Relaxed structures from a DFT study of these cases:
- Lu on Si's site in LuSi (Cmcm)
- Si vacancy in LuSi (Cmcm)
- Lu vacancy in LuSi (Cmcm)
- Si on Lu's site in LuSi (Cmcm)
- Lu on Si's site paired with interstitial Si in LuSi (Cmcm)
- interstitial Lu in LuSi (Cmcm)

They can include metastable forms and reference structures, such as a clean host or a free molecule. Learned potentials proposed many of the starting structures, and made any amorphous part.

A periodic cell (Lu49Si47), relaxed in r2SCAN:
96
Lattice="-8.2702 10.2317 0 8.2702 10.2317 0 8.2702 0 -11.2452" pbc="T T T"
Lu 6.203 3.655 -10.3
Lu 10.366 3.662 -10.302
Si 4.11 5.877 -10.301
Si 8.296 5.877 -10.301
Lu 12.402 8.794 -10.309
Si 2.061 11.03 -10.294
Si 10.345 11.03 -10.294
Si 14.473 11.023 -10.323
Lu 6.203 13.935 -10.291
Lu 10.31 13.894 -10.302
Si 4.142 16.153 -10.307
Si 8.264 16.153 -10.307
Lu 8.275 19.026 -10.309
Lu 4.026 8.761 -10.184
Lu 8.38 8.761 -10.184
Si 6.203 11.1 -10.244
Lu 6.203 6.576 -8.511
Si 6.203 9.459 -8.457
Si 4.121 4.303 -8.44
Si 8.285 4.303 -8.44
Lu 2.056 6.555 -8.436
Lu 10.35 6.555 -8.436
Si 2.033 9.437 -8.4
Si 10.373 9.437 -8.4
Lu -0.004 11.668 -8.438
Lu 4.136 11.692 -8.398
Lu 8.27 11.692 -8.398
Lu 12.41 11.668 -8.438
Si 4.144 14.564 -8.414
Si 8.262 14.564 -8.414
Lu 6.203 16.797 -8.429
Si 6.203 19.663 -8.44
Lu 2.068 3.691 -6.56
Lu 6.203 3.702 -6.603
Si 4.143 5.933 -6.58
Si 8.263 5.933 -6.58
Lu 4.151 8.806 -6.578
Lu 8.255 8.806 -6.578
Si -2.067 11.052 -6.601
Si 2.068 11.066 -6.56
Si 10.338 11.066 -6.56
Lu 2.068 13.923 -6.56
Lu -0.015 8.806 -6.542
Si 6.203 11.052 -6.519
Lu 6.203 13.934 -6.516
Si 4.143 16.164 -6.54
Si 8.263 16.164 -6.54
Lu 4.15 19.038 -6.542
Lu 4.136 1.46 -4.721
Si 0.015 4.303 -4.679
Si 4.143 4.332 -4.706
Lu 2.08 6.555 -4.684
Lu 6.203 6.566 -4.69
Si 2.103 9.437 -4.719
Si 6.203 9.431 -4.68
Si 10.303 9.437 -4.719
Si -2.067 9.46 -4.663
Lu 0 11.692 -4.721
Lu 4.14 11.669 -4.681
Lu 8.266 11.669 -4.681
Si 4.121 14.535 -4.68
Si -0.008 14.564 -4.706
Lu 2.056 16.786 -4.684
Lu 6.203 16.808 -4.608
Lu -4.245 8.761 -2.936
Lu 0.11 8.761 -2.936
Si -2.067 11.101 -2.876
Si 2.061 0.798 -2.825
Lu 2.095 3.662 -2.818
Si 0.025 5.877 -2.818
Si 4.142 5.922 -2.813
Lu 4.131 8.794 -2.81
Lu 8.275 8.794 -2.81
Si 2.075 11.03 -2.825
Si 6.203 11.023 -2.797
Lu -2.067 13.935 -2.829
Lu 2.04 13.894 -2.818
Lu 6.203 13.887 -2.82
Si 4.111 16.108 -2.818
Si -0.006 16.153 -2.813
Lu 0.01 1.426 -0.937
Si 0.036 4.275 -0.937
Si 4.149 4.306 -0.937
Lu -2.067 6.299 -0.937
Lu 2.068 6.547 -0.937
Lu -2.068 9.235 -0.938
Si -6.184 9.429 -0.937
Si 2.049 9.429 -0.937
Si 6.203 9.431 -0.937
Lu -4.153 11.667 -0.938
Lu 0.018 11.667 -0.938
Lu 4.126 11.657 -0.937
Si -0.013 14.537 -0.937
Si 4.1 14.507 -0.937
Lu -2.067 16.789 -0.937
Lu 2.067 16.779 -0.937

A periodic cell (Lu47Si49), relaxed in r2SCAN:
96
Lattice="-8.2702 10.2317 0 8.2702 10.2317 0 8.2702 0 -11.2452" pbc="T T T"
Lu 4.199 8.765 -10.363
Lu 8.207 8.765 -10.363
Lu 6.203 3.698 -10.333
Lu 10.358 3.665 -10.32
Si 4.177 5.858 -10.338
Si 8.228 5.858 -10.338
Lu 12.402 8.793 -10.323
Si 2.083 11.023 -10.32
Si 10.323 11.023 -10.32
Si 14.473 11.039 -10.32
Si 6.203 11.106 -10.27
Lu 6.203 13.94 -10.304
Lu 10.317 13.896 -10.321
Si 4.132 16.155 -10.31
Si 8.273 16.155 -10.311
Lu 8.275 19.024 -10.323
Lu 2.09 6.542 -8.471
Lu 6.203 6.547 -8.467
Lu 10.315 6.542 -8.472
Si 2.088 9.409 -8.458
Si 10.319 9.409 -8.458
Lu 0.011 11.66 -8.451
Lu 12.394 11.66 -8.451
Si 6.203 19.656 -8.45
Si 4.119 4.299 -8.445
Si 8.286 4.299 -8.445
Si 6.203 9.443 -8.437
Lu 4.13 11.665 -8.425
Lu 8.276 11.665 -8.425
Si 4.135 14.536 -8.434
Si 8.27 14.536 -8.434
Lu 6.203 16.782 -8.438
Lu 2.068 3.662 -6.567
Lu 6.203 3.673 -6.576
Si 4.132 5.914 -6.574
Si 8.273 5.914 -6.574
Lu 0.003 8.783 -6.582
Lu 4.133 8.783 -6.555
Lu 8.274 8.783 -6.555
Si -2.067 11.037 -6.583
Si 2.068 11.008 -6.568
Si 6.203 11.036 -6.554
Si 10.338 11.008 -6.568
Lu 2.067 13.893 -6.568
Lu 6.203 13.905 -6.56
Si 4.132 16.146 -6.561
Si 8.273 16.146 -6.561
Lu 4.132 19.015 -6.582
Lu 4.13 1.433 -4.712
Si 0.016 4.299 -4.69
Si 4.136 4.304 -4.7
Lu 2.046 6.542 -4.664
Lu 6.203 6.55 -4.698
Si -2.067 9.442 -4.7
Si 2.048 9.409 -4.679
Si 6.203 9.424 -4.686
Si 10.358 9.409 -4.679
Lu 0.006 11.665 -4.712
Lu 4.124 11.66 -4.687
Lu 8.282 11.66 -4.687
Si -0.001 14.535 -4.701
Si 4.119 14.53 -4.691
Lu 2.089 16.773 -4.663
Lu 6.203 16.777 -4.67
Si -2.067 11.106 -2.867
Si 2.083 0.791 -2.816
Lu 2.088 3.665 -2.814
Si -0.041 5.858 -2.798
Si 4.133 5.923 -2.824
Lu -4.071 8.764 -2.773
Lu -0.063 8.764 -2.773
Lu 4.131 8.793 -2.813
Lu 8.274 8.793 -2.813
Si 2.052 11.023 -2.816
Si 6.203 11.039 -2.816
Lu -2.068 13.939 -2.83
Lu 2.046 13.896 -2.814
Lu 6.203 13.93 -2.802
Si 4.176 16.088 -2.799
Si 0.002 16.155 -2.824
Lu 0.013 1.435 -0.945
Si 0.011 4.291 -0.945
Si 4.146 4.328 -0.944
Lu 2.077 6.545 -0.944
Si -2.066 7.367 -0.942
Si -6.179 9.415 -0.946
Si 2.045 9.415 -0.946
Si 6.203 9.434 -0.946
Si -2.067 9.683 -0.945
Lu -4.138 11.701 -0.945
Lu 0.004 11.701 -0.946
Lu 4.123 11.667 -0.945
Si 4.125 14.522 -0.945
Si -0.012 14.56 -0.945
Lu -2.068 16.793 -0.944
Lu 2.058 16.776 -0.946
